Relaxed structures: amorphous SiO2/HfO2 with an oxide layer of 75% Al and 25% Th

Each slab has the added oxide between SiO2 below and HfO2 above. Learned potentials melted, quenched and relaxed it. DFT then relaxed only its middle, for up to 12 steps.

A slab (Al6Hf24O109Si24Th2), relaxed in r2SCAN:
165
Lattice="10.5 0 0 0 10.5 0 0 0 29" pbc="T T F"
O 0.076 7.246 5.224
O 2.615 6.814 5.4
O 3.907 4.44 5.805
O 7.717 6.801 5.753
O 5.443 2.107 5.891
O 6.523 4.466 5.942
O 1.752 9.341 5.866
O 5.176 6.732 6.042
Si 1.427 7.761 5.976
O 3.986 0.092 6.05
Si 3.738 6.014 6.233
Si 9.23 7.217 6.153
O 6.92 10.473 6.236
O 9.103 8.836 6.339
Si 5.208 3.607 6.368
Si 6.545 5.991 6.509
Si 5.449 0.635 6.57
Si 2.524 10.424 6.798
O 1.488 1.186 7.024
Si 8.323 10.082 7.007
O 9.348 0.839 7.209
O 10.342 3.313 7.238
O 9.539 5.99 7.197
O 1.266 7.563 7.592
Si 0.108 1.765 7.718
O 3.376 6.123 7.818
O 5.057 3.62 7.984
Si 10.142 4.735 8.018
O 5.37 0.556 8.19
O 6.45 5.825 8.16
O 2.964 9.984 8.316
O 7.96 9.428 8.433
O 1.083 5.178 8.629
Si 2.001 6.512 8.589
Si 5.653 4.68 9.047
O 9.042 4.421 9.115
Si 4.172 0.146 9.195
O 10.49 1.743 9.362
O 4.381 5.03 9.963
Si 8.215 9.577 10.004
O 3.828 1.457 10.076
O 6.677 4.081 10.124
O 2.511 6.87 10.091
O 4.657 9.543 10.265
O 8.274 0.64 10.393
Si 8.216 4.278 10.463
O 9.634 9.038 10.582
Si 9.524 1.645 10.688
O 7.073 8.692 10.704
Si 3.737 6.143 10.912
O 8.705 2.946 11.209
O 4.941 7.166 11.208
Si 5.546 8.637 11.226
O 8.542 5.541 11.412
O 0.229 7.029 11.631
Si 3.646 1.443 11.709
O 0.376 4.312 11.891
O 2.584 0.289 12.018
O 10.388 1.355 12.016
Si 10.015 8.424 12.034
O 2.997 2.886 12.133
Si 10.038 5.663 12.07
O 3.321 5.49 12.333
O 4.987 1.165 12.55
Al 1.092 0.339 12.79
O 5.72 8.992 12.814
O 8.732 8.142 13.011
O 0.469 9.257 12.998
Si 3.239 4.102 13.171
O 9.85 5.666 13.689
Al 7.232 8.645 13.683
Al 5.308 0.155 13.922
Th 0.048 3.383 13.877
O 4.57 3.752 14.042
O 2.013 4.188 14.236
O 1.015 1.252 14.312
O 7.141 10.276 14.319
O 4.025 9.819 14.784
O 7.307 7.63 15.143
O 5.761 1.587 15.248
Si 5.02 3.054 15.43
Th 9.853 7.178 15.439
O 1.508 7.568 15.452
O 9.086 2.155 15.883
Hf 7.619 0.765 16.002
O 9.382 5.101 16.035
Hf 3.148 8.556 15.955
O 6.129 4.005 16.116
O 4.773 7.357 16.067
Hf 0.558 0.886 16.219
O 9.424 10.036 16.332
Si 6.284 7.734 16.418
O 3.783 2.957 16.498
O 0.915 2.929 16.573
O 1.998 10.091 16.821
O 6.41 9.286 16.966
Hf 9.703 3.82 17.434
O 6.814 6.606 17.545
Hf 2.439 3.998 17.573
O 9.655 7.61 17.777
O 7.476 0.896 17.984
Hf 5.98 4.582 17.97
O 0.752 5.162 17.995
O 3.999 5.291 18.036
O 0.318 0.854 18.2
O 3.071 8.115 18.173
O 7.832 3.838 18.328
O 4.193 0.001 18.397
Hf 9.584 9.661 18.421
Al 2.383 9.756 18.584
Al 6.023 9.811 18.709
O 2.365 2.822 19.119
O 5.574 2.949 19.104
O 0.81 8.855 19.188
O 7.832 9.047 19.175
Hf 0.486 6.805 19.295
O 9.8 2.916 19.371
Hf 4.056 6.854 19.397
Hf 4.112 1.631 19.509
Hf 7.788 2.105 19.534
Hf 7.456 7.152 19.476
O 5.555 8.241 19.466
Al 0.605 1.717 19.741
O 5.892 5.743 19.891
O 2.208 0.496 19.968
O 5.96 0.589 20.034
O 9.28 0.565 20.044
O 2.273 6.063 20.006
O 9.225 6.099 19.953
O 0.556 1.787 21.622
O 4.047 1.786 21.622
O 7.553 1.782 21.62
O 0.56 7.034 21.603
O 4.043 7.034 21.605
O 7.553 7.028 21.601
O 0.555 4.504 21.815
O 4.055 4.505 21.815
O 7.554 4.5 21.806
O 0.558 9.758 21.805
O 4.053 9.759 21.805
O 7.555 9.755 21.799
Hf 2.305 0.378 22.103
Hf 5.805 0.372 22.097
Hf 9.306 0.372 22.098
Hf 2.304 5.622 22.094
Hf 5.805 5.616 22.089
Hf 9.305 5.615 22.089
Hf 0.555 3.035 23.209
Hf 4.054 3.035 23.209
Hf 7.555 3.033 23.206
Hf 0.557 8.282 23.19
Hf 4.053 8.283 23.19
Hf 7.555 8.28 23.185
O 2.304 1.739 23.585
O 5.805 1.737 23.575
O 9.305 1.735 23.578
O 2.305 4.184 23.628
O 5.808 4.181 23.628
O 9.301 4.18 23.627
O 2.303 6.989 23.568
O 5.803 6.987 23.555
O 9.306 6.985 23.557
O 2.305 9.432 23.622
O 5.807 9.428 23.617
O 9.303 9.425 23.615

A slab (Al6Hf24O109Si24Th2), relaxed in r2SCAN:
165
Lattice="10.5 0 0 0 10.5 0 0 0 29" pbc="T T F"
O 3.533 9.895 5.336
O 1.272 0.677 5.425
O 3.287 2.171 5.392
O 3.229 7.18 5.685
O 9.991 2.781 5.779
Si 2.821 0.724 5.939
O 2.45 4.68 5.902
O 9.232 0.253 6.128
O 5.011 3.895 6.079
Si 0.002 1.269 6.186
O 7.404 2.807 6.235
Si 3.462 3.5 6.298
Si 3.416 8.642 6.366
Si 2.376 6.126 6.597
Si 8.826 3.444 6.706
O 8.62 5.064 6.805
O 0.836 6.633 6.759
Si 6.089 3.212 7.083
O 1.993 8.897 7.162
O 4.726 8.61 7.299
O 7.237 9.408 7.253
Si 8.752 9.887 7.427
O 3.221 0.674 7.545
O 6.768 6.92 7.499
O 9.786 8.64 7.6
O 0.48 1.343 7.745
Si 0.744 7.982 7.689
O 5.498 1.942 7.905
O 3.233 3.182 7.898
Si 7.53 5.58 7.921
Si 6.188 8.374 7.917
O 6.457 4.384 8.134
O 3.021 6.167 8.111
O 9.069 2.975 8.248
Si 3.953 1.817 8.447
O 8.807 0.345 8.747
Si 9.789 1.639 8.806
O 8.465 5.881 9.169
O 1.007 7.402 9.238
Si 2.135 6.159 9.524
O 6.256 8.296 9.54
O 1.408 4.675 9.663
O 3.707 1.516 9.981
O 10.47 2.374 10.131
Si 0.458 3.847 10.698
Si 8.501 5.698 10.735
O 5.482 3.25 10.858
O 2.853 6.507 10.909
Si 6.801 8.128 11.08
O 7.771 2.011 11.184
O 9.927 5.095 11.163
Si 4.487 2.052 11.301
O 7.368 4.782 11.317
O 8.271 7.212 11.306
O 7.407 9.526 11.466
Si 6.905 3.288 11.63
Al 7.033 0.59 11.921
O 5.317 0.863 11.952
O 5.684 7.427 11.994
O 1.026 3.521 12.159
O 3.483 2.832 12.264
Th 0.122 7.907 12.378
O 2.051 8.953 12.719
O 9.788 9.723 12.901
O 1.677 1.095 12.965
Si 2.075 2.663 13.023
Th 3.858 6.62 13.041
O 6.788 3.256 13.26
O 1.614 6.38 13.504
O 7.48 0.783 13.663
Si 2.057 10.224 13.726
Al 9.139 0.211 14.237
Si 6.641 2.062 14.366
O 3.488 10.43 14.44
O 2.272 3.282 14.478
O 9.89 7.281 14.606
O 5.112 1.991 14.789
O 4.08 7.957 14.762
O 10.034 1.624 14.931
O 4.555 5.085 14.936
O 0.993 10.016 14.966
Al 0.855 6.261 15.058
O 7.92 5.085 15.546
Si 4.169 9.399 15.488
O 8.813 9.546 15.514
O 7.54 2.291 15.679
O 0.097 4.893 15.725
Hf 3.837 3.186 15.752
Al 8.641 6.686 15.787
Hf 9.332 3.384 15.928
O 5.664 9.802 15.872
O 7.027 7.367 16.008
O 1.442 7.588 16.111
Al 10.395 8.828 16.076
Al 0.795 0.996 16.2
Hf 6.024 5.554 16.297
O 2.481 1.681 16.697
O 5.608 3.621 16.942
Hf 7.214 9.264 16.945
O 3.154 9.458 16.893
O 9.445 7.573 17.186
O 0.051 2.309 17.295
O 0.23 10.132 17.268
Si 2.47 7.955 17.352
O 3.236 4.089 17.511
O 3.816 7.125 17.494
O 8.38 3.69 17.645
Hf 6.843 2.095 17.798
O 8.079 0.446 17.869
O 5.164 0.989 17.895
Hf 1.799 2.979 18.327
O 5.908 5.785 18.293
O 1.469 7.915 18.622
O 6.469 8.491 18.554
Hf 3.482 0.435 18.666
O 0.655 4.525 18.788
Hf 9.962 0.534 19.007
O 1.452 1.043 19.091
Hf 4.807 4.138 19.084
Hf 4.923 7.451 19.208
Hf 10.112 7.517 19.201
Hf 9.36 4.098 19.3
O 6.433 3.052 19.407
O 3.486 2.447 19.551
O 3.77 9.211 19.601
O 8.887 5.982 19.711
O 9.303 9.226 19.653
O 9.073 2.175 19.766
O 3.833 5.762 19.812
O 4.934 0.537 21.359
O 10.185 0.527 21.373
O 4.935 4.034 21.359
O 10.187 4.029 21.376
O 4.936 7.535 21.355
O 10.187 7.531 21.376
O 2.407 0.531 21.554
O 7.659 0.54 21.566
O 2.409 4.034 21.557
O 7.661 4.037 21.564
O 2.406 7.534 21.553
O 7.663 7.538 21.565
Hf 3.526 2.283 21.84
Hf 3.525 5.786 21.84
Hf 3.525 9.284 21.838
Hf 8.777 2.287 21.86
Hf 8.778 5.787 21.86
Hf 8.777 9.289 21.858
Hf 6.186 0.539 22.948
Hf 6.187 4.038 22.947
Hf 6.187 7.538 22.944
Hf 0.945 0.529 22.953
Hf 0.946 4.03 22.955
Hf 0.945 7.531 22.955
O 4.896 2.29 23.316
O 10.154 2.28 23.328
O 4.894 5.791 23.314
O 10.15 5.779 23.333
O 4.894 9.288 23.312
O 10.15 9.287 23.332
O 2.096 2.28 23.372
O 7.337 2.29 23.382
O 2.093 5.785 23.372
O 7.335 5.788 23.377
O 2.094 9.278 23.372
O 7.334 9.29 23.378

A slab (Al6Hf24O109Si24Th2), relaxed in r2SCAN:
165
Lattice="10.5 0 0 0 10.5 0 0 0 28" pbc="T T F"
O 6.418 1.572 5.027
O 4.098 6.416 5.028
O 6.151 4.342 5.053
O 1.29 6.825 5.073
O 8.534 3.008 5.2
O 9.166 7.465 5.173
O 7.341 9.453 5.334
O 0.769 2.7 5.599
Si 6.956 3.012 5.597
O 6.619 6.899 5.604
O 4.811 10.078 5.592
O 10.021 4.987 5.662
Si 5.498 5.743 5.661
Si 6.309 0.128 5.787
Si 10.364 6.546 5.803
Si 2.75 7.057 5.767
Si 7.791 7.989 5.887
Si 9.867 3.431 6.008
O 2.774 8.665 5.998
O 2.642 0.963 6.057
Si 3.431 10.082 6.421
Si 2.055 2.389 6.555
O 3.116 3.634 6.576
O 6.863 2.955 7.23
O 5.06 5.32 7.167
O 2.64 6.227 7.161
O 6.517 0.387 7.372
O 10.346 6.828 7.414
Si 3.524 4.917 7.52
O 8.091 8.083 7.495
O 9.66 3.035 7.582
O 3.594 10.123 8.027
O 1.585 2.335 8.114
Si 6.589 1.735 8.257
Si 9.029 7.041 8.334
O 8.13 5.674 8.508
Si 0.247 2.975 8.773
O 3.373 4.627 9.062
O 7.867 1.347 9.227
O 5.393 2.095 9.251
O 0.33 4.434 9.563
Si 3.747 9.731 9.59
O 4.888 8.579 9.692
O 9.56 7.462 9.783
O 5.889 4.697 9.912
Si 7.307 5.475 9.933
O 10.052 2.292 10.093
O 7.241 9.557 10.163
O 2.369 9.182 10.251
Si 8.291 0.274 10.359
Si 4.323 4.652 10.355
O 6.878 6.959 10.505
O 4.06 0.484 10.59
O 9.673 9.896 10.572
Si 6.19 8.438 10.658
Si 4.824 1.892 10.776
Si 9.858 3.826 10.771
O 8.384 4.556 10.776
O 3.951 3.242 11.078
Si 9.694 8.355 11.105
O 3.905 5.918 11.251
O 8.213 1.005 11.793
Si 2.051 9.052 11.837
O 0.666 8.133 11.858
O 5.789 1.867 12.06
O 5.78 8.851 12.145
O 10.394 3.753 12.253
O 8.899 7.706 12.369
Si 3.198 6.429 12.609
O 3.09 8.046 12.578
O 1.808 10.37 12.67
O 1.686 5.791 12.842
O 6.401 4.765 12.908
Al 6.233 3.081 13.24
Si 8.562 1.088 13.338
Hf 10.437 6.765 13.548
O 10.101 1.46 13.667
Al 6.081 9.451 13.703
O 7.949 2.583 13.795
Al 9.644 3.495 13.797
O 9.102 5.28 13.843
O 3.968 5.868 13.905
Al 1.27 0.826 14.02
O 7.901 10.258 14.041
Hf 7.212 6.012 14.11
O 2.586 1.981 14.376
O 6.766 7.999 14.469
O 5.121 2.906 14.625
O 5.189 0.033 14.724
Al 4.159 1.431 14.931
Th 2.473 4.57 14.911
O 0.294 3.628 15.136
O 9.465 7.688 15.087
O 1.143 6.448 15.229
Al 8.177 8.838 15.171
O 0.96 10.443 15.476
O 6.896 5.158 15.781
O 3.883 5.045 16.681
O 7.539 9.368 16.682
O 4.19 1.506 16.76
Th 5.697 3.635 16.842
O 6.809 1.689 17.001
O 9.453 1.735 16.988
O 9.403 5.334 16.996
Hf 0.246 6.912 17.002
O 4.506 8.928 16.968
Hf 10.486 3.522 17.185
Hf 5.802 10.402 17.221
Hf 0.401 0.235 17.299
O 10.085 8.822 17.323
O 1.414 4.917 17.487
O 1.473 2.171 17.617
O 2.016 7.293 17.968
O 7.241 7.144 18.443
O 2.037 10.307 18.396
Hf 3.143 1.608 18.532
Hf 3.099 5.461 18.481
Hf 3.362 8.706 18.488
Hf 8.384 8.803 18.545
Hf 8.155 1.742 18.575
O 7.148 3.733 18.57
Hf 8.228 5.491 18.633
O 4.059 3.518 18.882
O 7.09 10.437 18.856
O 4.505 0.083 19.001
O 9.62 0.154 19.046
O 9.644 3.488 19.036
O 9.751 6.955 19.033
O 4.328 6.957 19.067
O 3.219 1.781 20.672
O 8.469 1.78 20.675
O 3.219 5.283 20.672
O 8.469 5.281 20.674
O 3.219 8.78 20.672
O 8.469 8.779 20.674
O 0.496 1.778 20.874
O 5.748 1.78 20.87
O 0.496 5.277 20.873
O 5.748 5.279 20.869
O 0.497 8.778 20.871
O 5.747 8.78 20.869
Hf 4.636 0.031 21.156
Hf 9.886 0.026 21.159
Hf 4.635 3.53 21.155
Hf 9.884 3.527 21.16
Hf 4.635 7.03 21.154
Hf 9.884 7.027 21.16
Hf 1.972 1.777 22.259
Hf 7.221 1.778 22.26
Hf 1.972 5.277 22.259
Hf 7.221 5.279 22.26
Hf 1.973 8.776 22.258
Hf 7.22 8.779 22.259
O 3.269 0.029 22.629
O 8.518 0.028 22.632
O 3.267 3.529 22.627
O 8.517 3.53 22.633
O 3.268 7.03 22.63
O 8.518 7.03 22.634
O 0.827 0.026 22.685
O 6.076 0.03 22.681
O 0.827 3.527 22.687
O 6.076 3.531 22.683
O 0.828 7.027 22.684
O 6.077 7.03 22.681

A slab (Al6Hf24O109Si24Th2), relaxed in r2SCAN:
165
Lattice="10.5 0 0 0 10.5 0 0 0 29" pbc="T T F"
O 5.259 4.156 5.344
O 2.559 4.74 5.274
O 4.433 6.752 5.288
O 10.474 4.151 5.611
Si 4.066 5.213 5.722
O 2.59 8.597 5.721
O 5.955 1.586 5.829
O 5.133 9.379 5.784
O 7.864 3.404 6.022
O 10.284 9.016 5.999
Si 4.122 8.143 6.127
Si 6.244 3.152 6.208
Si 1.242 4.993 6.226
O 0.971 6.608 6.257
O 7.634 10.082 6.285
Si 6.064 0.06 6.442
Si 1.165 8.214 6.428
Si 9.262 3.897 6.686
Si 8.955 9.348 6.924
O 3.843 5.244 7.321
O 9.126 5.378 7.328
O 8.441 7.936 7.498
O 4.256 7.725 7.725
O 5.896 3.523 7.754
O 1.379 4.453 7.777
O 5.434 0.229 7.942
O 9.848 2.943 7.9
O 1.408 8.662 7.961
O 6.817 6.023 8.102
O 9.446 10.3 8.138
Si 8.358 6.497 8.178
Si 3.867 6.323 8.515
Si 6.134 4.733 8.815
Si 0.545 3.571 8.875
O 2.543 6.642 9.306
Si 5.739 0.748 9.408
O 7.34 1.12 9.443
Si 8.557 0.011 9.457
O 4.856 5.479 9.521
Si 1.756 8.066 9.491
O 1.246 2.343 9.636
O 8.747 6.452 9.734
O 7.739 9.116 9.754
O 4.797 1.939 9.94
O 0.125 4.691 9.981
O 7.024 4.156 10.055
O 0.468 7.469 10.308
O 2.63 9.07 10.368
O 5.378 9.999 10.426
Si 10.092 6.118 10.597
O 9.508 0.307 10.731
Si 6.657 9.16 10.957
Si 1.579 2.167 11.225
O 6.217 7.708 11.441
Si 4.38 2.352 11.462
O 2.938 3.061 11.472
Si 6.915 4.016 11.645
O 1.836 0.685 11.719
Al 3.111 10.002 11.779
O 5.534 3.312 12.045
O 0.351 2.804 12.065
O 7.373 10.037 12.111
O 8.263 3.35 12.239
O 9.75 5.889 12.165
Si 8.979 10.347 12.197
O 4.351 1.048 12.442
O 6.907 5.413 12.507
Si 6.24 6.869 12.802
Si 9.53 2.572 12.907
O 9.637 9.087 12.88
O 3.631 8.965 13.067
O 9.144 1.071 13.217
O 4.777 6.664 13.395
O 7.309 7.469 13.901
Si 3.87 7.823 14.136
Th 8.87 5.396 14.172
Al 8.762 8.497 14.227
O 9.733 3.274 14.355
Hf 4.936 1.258 14.508
O 5.986 10.212 14.469
O 6.484 2.691 14.669
O 2.501 7.187 14.71
O 9.845 7.257 14.749
O 3.254 0.407 15.058
O 4.801 7.967 15.573
O 1.974 2.731 15.661
O 8.269 9.357 15.677
Al 6.351 9.197 15.786
O 0.148 5.167 15.923
Al 1.933 0.917 15.99
O 0.144 0.954 16.009
Hf 0.989 7.08 15.957
Hf 0.097 3.148 16.251
O 7.854 4.924 16.334
O 3.969 4.939 16.421
Hf 6.819 3.136 16.523
O 0.464 8.85 16.591
Al 9.695 10.061 16.606
O 4.915 2.237 16.653
Al 4.173 6.652 16.77
O 8.641 2.362 17.16
Hf 3.288 3.306 17.214
O 6.098 9.922 17.29
O 2.489 6.99 17.442
O 2.364 1.063 17.693
O 1.217 3.613 17.891
O 5.361 6.684 18.029
O 9.234 10.388 18.312
O 6.463 4.061 18.378
O 9.104 7.175 18.363
Hf 8.258 5.362 18.451
Hf 9.014 1.877 19.141
O 9.469 3.925 19.17
O 3.345 4.041 19.186
O 3.361 9.157 19.163
Hf 2.175 7.538 19.348
Th 5.572 10.108 19.315
Hf 2.083 0.221 19.451
Hf 5.296 5.337 19.456
Hf 9.132 8.743 19.551
O 0.751 8.985 19.69
Hf 1.354 4.109 19.784
O 0.797 6.028 19.82
O 7.336 1.343 19.959
O 0.431 1.612 19.969
O 7.167 6.017 19.984
O 7.271 8.874 19.965
O 3.759 1.103 20.069
O 3.726 6.528 20.119
O 2.059 5.093 21.662
O 5.561 5.093 21.662
O 9.062 5.093 21.661
O 2.061 10.342 21.664
O 5.559 10.342 21.663
O 9.063 10.342 21.664
O 2.061 2.367 21.856
O 5.561 2.368 21.858
O 9.058 2.368 21.855
O 2.06 7.619 21.854
O 5.561 7.619 21.857
O 9.06 7.618 21.855
Hf 0.309 1.253 22.145
Hf 3.81 1.253 22.146
Hf 7.309 1.253 22.147
Hf 0.309 6.503 22.144
Hf 3.81 6.504 22.144
Hf 7.31 6.504 22.145
Hf 2.061 3.839 23.245
Hf 5.561 3.839 23.245
Hf 9.06 3.84 23.245
Hf 2.061 9.089 23.246
Hf 5.561 9.089 23.247
Hf 9.062 9.089 23.247
O 0.309 5.133 23.619
O 3.809 5.133 23.619
O 7.312 5.133 23.618
O 0.311 10.383 23.621
O 3.81 10.383 23.622
O 7.31 10.382 23.621
O 0.309 2.692 23.668
O 3.81 2.692 23.671
O 7.31 2.691 23.674
O 0.311 7.941 23.67
O 3.809 7.941 23.67
O 7.311 7.941 23.672

A slab (Al6Hf24O109Si24Th2), relaxed in r2SCAN:
165
Lattice="10.5 0 0 0 10.5 0 0 0 29" pbc="T T F"
O 8.712 0.802 5.42
O 0.924 1.578 5.535
O 3.571 0.845 5.587
O 3.072 6.178 5.576
O 9.361 3.34 5.662
O 2.744 3.464 5.676
O 6.132 10.405 5.819
O 8.337 8.736 5.862
Si 9.87 1.815 6
O 0.664 5.128 5.984
O 4.128 8.732 6.046
Si 2.43 1.911 6.104
O 8.807 6.131 6.072
Si 2.249 4.91 6.224
Si 7.721 10.218 6.164
Si 4.583 10.281 6.345
Si 9.651 4.77 6.406
Si 3.612 7.319 6.632
Si 8.448 7.494 6.902
O 4.711 6.505 7.511
O 9.931 1.533 7.604
O 7.008 7.413 7.596
O 2.352 7.602 7.642
O 2.51 1.845 7.731
O 2.392 4.998 7.849
O 7.852 10.403 7.776
O 4.439 0.126 7.948
O 9.295 4.494 7.979
O 9.434 7.773 8.18
O 7.606 2.42 8.272
O 6.715 4.896 8.36
Si 6.062 6.389 8.371
Si 8.604 1.15 8.457
Si 3.667 1.329 8.75
Si 7.96 3.932 8.731
Si 2.115 6.365 8.681
O 4.771 2.489 9.126
O 0.665 6.396 9.357
Si 9.975 7.425 9.629
O 9.095 0.745 9.928
O 5.98 6.819 9.916
O 3.047 6.36 9.985
O 3.111 0.766 10.192
O 8.323 4.107 10.332
O 10.379 8.853 10.263
Si 4.55 3.114 10.638
O 8.971 6.641 10.591
O 5.585 4.33 10.809
Si 9.698 10.136 10.954
O 3.168 3.764 11.156
Si 5.874 5.855 11.194
O 4.508 9.361 11.181
Si 8.596 5.303 11.426
Al 3.002 5.47 11.447
Si 4.016 0.391 11.526
O 4.894 1.829 11.61
O 0.331 0.309 11.884
O 8.438 9.672 11.875
O 4.56 6.499 11.968
O 7.17 5.816 12.112
Si 4.39 8.19 12.318
O 9.528 4.964 12.668
O 2.817 8.178 12.76
O 2.199 5.638 13.006
O 3.725 0.351 13.139
O 6.647 0.819 13.067
Si 7.938 10.416 13.22
O 5.576 8.427 13.328
Si 0.208 0.813 13.428
O 0.264 7.342 13.487
O 0.845 2.276 13.561
Si 1.83 7.15 13.596
O 9.123 0.875 13.79
O 5.358 3.673 14
Hf 5.2 1.678 14.079
Al 9.769 6.002 14.061
O 7.69 9.364 14.431
O 0.948 10.299 14.447
Al 6.667 7.752 14.529
O 8.264 6.72 14.709
Th 1.935 3.651 14.775
O 5.431 6.388 14.82
O 2.346 7.365 15.116
O 3.432 1.786 15.247
Si 5.286 4.79 15.159
O 0.208 5.194 15.4
Th 2.802 10.086 15.505
O 3.68 4.965 15.572
O 6.048 1.054 15.816
Al 3.847 6.798 15.865
O 4.353 8.507 16.08
Al 8.444 7.327 16.347
O 6.86 8.128 16.329
Hf 7.765 10.269 16.374
O 6.157 4.521 16.466
O 9.327 8.79 16.719
O 1.254 3.161 16.832
O 9.195 0.915 16.905
O 9.071 6.25 17.54
Hf 0.281 4.949 17.571
O 3.864 10.383 17.631
O 4.077 6.522 17.661
O 1.2 10.3 17.669
O 9.486 3.428 17.753
O 1.218 6.859 17.797
Hf 5.238 1.488 17.919
Hf 0.198 1.704 17.948
Hf 5.35 8.522 17.891
O 6.547 10.172 18.001
O 4.142 3.22 18.125
Hf 0.232 8.535 18.2
O 6.719 2.639 18.441
Hf 5.531 4.828 18.359
O 6.466 6.974 18.588
O 1.8 4.755 19.026
O 1.942 1.802 19.243
Hf 2.772 6.686 19.288
Hf 8.354 3.225 19.369
Hf 8.221 6.533 19.415
Hf 2.787 10.406 19.365
Al 2.893 3.375 19.472
O 7.052 4.83 19.637
O 4.282 8.449 19.636
O 1.784 8.569 19.561
O 9.655 1.646 19.691
O 9.46 8.213 19.662
O 4.465 1.156 19.773
O 4.145 5.044 19.844
O 9.601 4.998 19.754
O 3.115 3.196 21.423
O 8.369 3.214 21.422
O 3.12 6.685 21.429
O 8.372 6.714 21.421
O 3.114 10.209 21.432
O 8.366 10.203 21.43
O 0.391 3.207 21.624
O 5.643 3.205 21.61
O 0.399 6.708 21.621
O 5.645 6.702 21.612
O 0.393 10.205 21.637
O 5.638 10.206 21.626
Hf 4.523 1.457 21.913
Hf 9.78 1.457 21.915
Hf 4.524 4.952 21.907
Hf 9.779 4.96 21.908
Hf 4.531 8.451 21.91
Hf 9.779 8.455 21.92
Hf 1.863 3.203 23.011
Hf 7.108 3.209 23.003
Hf 1.863 6.699 23.014
Hf 7.113 6.705 23.003
Hf 1.864 10.203 23.02
Hf 7.111 10.207 23.011
O 0.712 1.458 23.445
O 3.154 1.456 23.389
O 5.961 1.462 23.436
O 8.399 1.464 23.377
O 3.153 4.943 23.383
O 0.71 4.958 23.441
O 5.958 4.956 23.432
O 8.4 4.964 23.373
O 3.155 8.447 23.377
O 5.964 8.453 23.434
O 8.403 8.456 23.386
O 0.715 8.45 23.45

A slab (Al6Hf24O109Si24Th2), relaxed in r2SCAN:
165
Lattice="10.5 0 0 0 10.5 0 0 0 29" pbc="T T F"
O 4.519 5.859 5.27
O 6.736 7.377 5.409
O 4.384 8.617 5.372
O 4.951 3.143 5.605
O 8.844 5.83 5.747
O 5.227 0.574 5.807
Si 5.155 7.275 5.793
O 8.979 3.137 5.946
O 2.621 10.382 6.059
O 0.638 4.596 6.204
Si 4.517 4.554 6.261
Si 8.043 7.101 6.344
Si 4.161 9.939 6.278
O 9.036 8.365 6.406
O 8.569 0.456 6.453
O 1.422 2.11 6.514
Si 9.541 4.578 6.463
Si 5.426 1.963 6.622
Si 8.461 1.982 6.968
O 3.075 4.313 6.954
Si 1.598 0.597 7.095
Si 1.624 3.633 7.068
O 6.899 2.22 7.187
Si 9.264 9.726 7.242
O 0.322 10.137 7.287
O 5.689 4.797 7.368
O 5.017 7.252 7.42
O 7.51 6.721 7.841
O 4.37 9.854 7.918
O 4.508 1.939 7.976
O 9.303 4.631 8.096
Si 6.006 6.187 8.14
O 9.339 2.092 8.349
O 2.257 0.732 8.573
O 1.1 3.578 8.621
O 8.564 9.489 8.71
Si 3.866 0.668 8.759
Si 10.008 3.449 8.982
O 5.78 6.146 9.703
O 4.25 0.395 10.273
Si 8.445 9.832 10.288
O 9.988 3.495 10.61
O 8.424 0.881 10.718
O 3.921 4.615 10.86
O 9.761 9.077 10.923
Si 5.341 5.379 11.01
O 7.051 9.268 11.017
O 6.479 4.339 11.498
O 1.951 3.125 11.744
Si 3.981 10.308 11.743
Si 0.335 3.274 12.011
O 3.922 8.682 12.047
O 2.532 0.309 12.189
Si 3.283 3.944 12.207
O 5.212 6.431 12.222
O 0.538 7.104 12.338
Si 9.941 8.258 12.297
Al 8.501 1.403 12.365
O 5.348 0.285 12.499
Si 6.644 9.783 12.515
O 10.244 1.801 12.601
O 4.61 3.202 12.921
Si 6.23 3.602 12.925
O 8.5 7.795 12.865
Si 4.78 7.718 13.019
O 7.349 2.481 13.113
O 0.016 4.402 13.091
O 2.788 5.091 13.225
O 7.905 10.454 13.281
O 6.064 8.599 13.518
O 10.314 9.346 13.547
Hf 1.202 0.386 13.56
Al 0.415 5.984 13.673
O 6.473 4.663 14.157
O 1.82 2.065 14.312
O 4.222 7.192 14.506
Hf 8.612 8.499 14.732
Al 3.148 5.729 14.776
O 2.301 9.705 14.827
O 9.698 6.645 14.865
O 1.593 6.423 15.099
O 7.204 7.041 15.328
Si 7.028 5.393 15.471
O 3.443 4.31 15.834
O 9.975 0.84 15.904
O 7.368 9.764 15.879
Hf 2.05 2.852 16.023
Al 0.316 7.007 16.179
Hf 5.438 7.735 16.238
O 8.065 4.511 16.32
Si 2.817 9.88 16.32
O 10.001 8.589 16.44
O 0.666 4.074 16.522
O 5.728 5.653 16.458
O 4.428 9.731 16.531
Th 7.859 1.226 16.596
O 2.169 0.817 16.811
Hf 0.262 10.236 17.337
O 3.911 6.961 17.438
O 2.027 8.89 17.394
O 6.313 3.121 17.911
O 0.468 6.502 17.858
O 9.369 2.927 18.047
Th 4.378 4.56 18.034
O 6.052 8.514 17.995
O 2.539 3.018 18.088
Al 5.132 10.008 18.239
O 9.029 0.257 18.312
O 7.974 6.54 18.292
Hf 7.886 4.471 18.356
O 6.342 0.706 18.533
Hf 0.792 4.451 18.451
Hf 2.617 7.495 19.021
O 3.758 0.08 19.117
O 2.468 5.489 19.112
O 0.87 0.598 19.178
O 6.09 5.284 19.331
O 9.624 5.076 19.48
Hf 9.604 7.068 19.465
Hf 6.338 7.24 19.53
Hf 2.636 1.578 19.555
Hf 9.675 1.728 19.59
Al 6.139 2.145 19.568
O 4.47 2.774 19.946
O 4.368 7.989 19.948
O 0.837 8.134 19.917
O 7.777 2.814 20.035
O 0.827 2.988 20.032
O 7.998 8.23 20.094
O 2.633 6.968 21.649
O 9.625 6.965 21.65
O 2.637 1.712 21.674
O 6.129 1.71 21.675
O 9.624 1.71 21.676
O 6.127 6.964 21.653
O 2.636 9.495 21.847
O 9.633 9.494 21.848
O 2.634 4.239 21.859
O 6.129 4.237 21.869
O 9.63 4.236 21.865
O 6.138 9.493 21.85
Hf 0.884 8.379 22.128
Hf 4.385 8.376 22.129
Hf 7.884 8.375 22.132
Hf 0.882 3.124 22.157
Hf 4.381 3.121 22.161
Hf 7.878 3.122 22.162
Hf 2.633 5.717 23.238
Hf 6.129 5.717 23.245
Hf 9.631 5.716 23.24
Hf 2.637 0.455 23.251
Hf 6.136 0.454 23.254
Hf 9.634 0.454 23.253
O 0.883 1.75 23.627
O 4.383 1.749 23.636
O 7.878 1.751 23.637
O 0.88 7.009 23.599
O 4.379 7.008 23.607
O 7.878 7.009 23.608
O 0.883 4.569 23.674
O 4.378 4.566 23.681
O 7.881 4.569 23.68
O 0.885 9.806 23.666
O 4.387 9.805 23.666
O 7.888 9.806 23.671
